Relaxed surfaces of S2In2Se (P-3m1)

Miller indices refer to the conventional cell with roughly a = 4.0 Å, c = 18.9 Å. A slab's termination, or an adsorbate's site, needn't be the most stable one. Unless it was free, the lattice is the bulk crystal's, which may come from another functional.

A (0001) slab (4 In, 4 S and 2 Se atoms), relaxed in r2SCAN+rVV10:
10
Lattice="3.9357 0 0 -1.9678 3.4084 0 0 0 30.3677" pbc="T T F"
S 0 2.272 7.166
In 1.968 1.136 8.335
S 0 0 9.939
In 0 0 12.323
Se 0 2.272 13.61
Se 1.968 1.136 16.757
In 0 0 18.044
S 0 0 20.428
In 0 2.272 22.032
S 1.968 1.136 23.201

A (0001) slab (4 In, 4 S and 2 Se atoms), relaxed in r2SCAN+rVV10:
10
Lattice="3.9357 0 0 -1.9678 3.4084 0 0 0 30.1865" pbc="T T F"
Se 1.968 1.136 7.169
In 0 0 8.457
S 0 0 10.841
In 0 2.272 12.444
S 1.968 1.136 13.608
S 0 2.272 16.579
In 1.968 1.136 17.743
S 0 0 19.346
In 0 0 21.729
Se 0 2.272 23.017

A (0001) slab (8 In, 8 S and 4 Se atoms), relaxed in r2SCAN+rVV10 with the first 10 atoms held:
20
Lattice="3.9357 0 0 -1.9678 3.4084 0 0 0 49.1806" pbc="T T F"
S 0 2.272 16.576
In 1.968 1.136 17.74
S 0 0 19.344
In 0 0 21.727
Se 0 2.272 23.017
Se 1.968 1.136 26.164
In 0 0 27.453
S 0 0 29.837
In 0 2.272 31.441
S 1.968 1.136 32.604
Se 1.968 1.136 7.169
In 0 0 8.457
S 0 0 10.841
In 0 2.272 12.444
S 1.968 1.136 13.608
S 0 2.272 35.573
In 1.968 1.136 36.737
S 0 0 38.34
In 0 0 40.723
Se 0 2.272 42.011

A (0001) slab (8 In, 8 S and 4 Se atoms), relaxed in r2SCAN+rVV10 with the first 10 atoms held:
20
Lattice="3.9357 0 0 -1.9678 3.4084 0 0 0 49.3617" pbc="T T F"
Se 1.968 1.136 16.758
In 0 0 18.047
S 0 0 20.43
In 0 2.272 22.034
S 1.968 1.136 23.198
S 0 2.272 26.164
In 1.968 1.136 27.327
S 0 0 28.931
In 0 0 31.315
Se 0 2.272 32.604
S 0 2.272 7.166
In 1.968 1.136 8.335
S 0 0 9.939
In 0 0 12.323
Se 0 2.272 13.61
Se 1.968 1.136 35.751
In 0 0 37.038
S 0 0 39.422
In 0 2.272 41.026
S 1.968 1.136 42.195
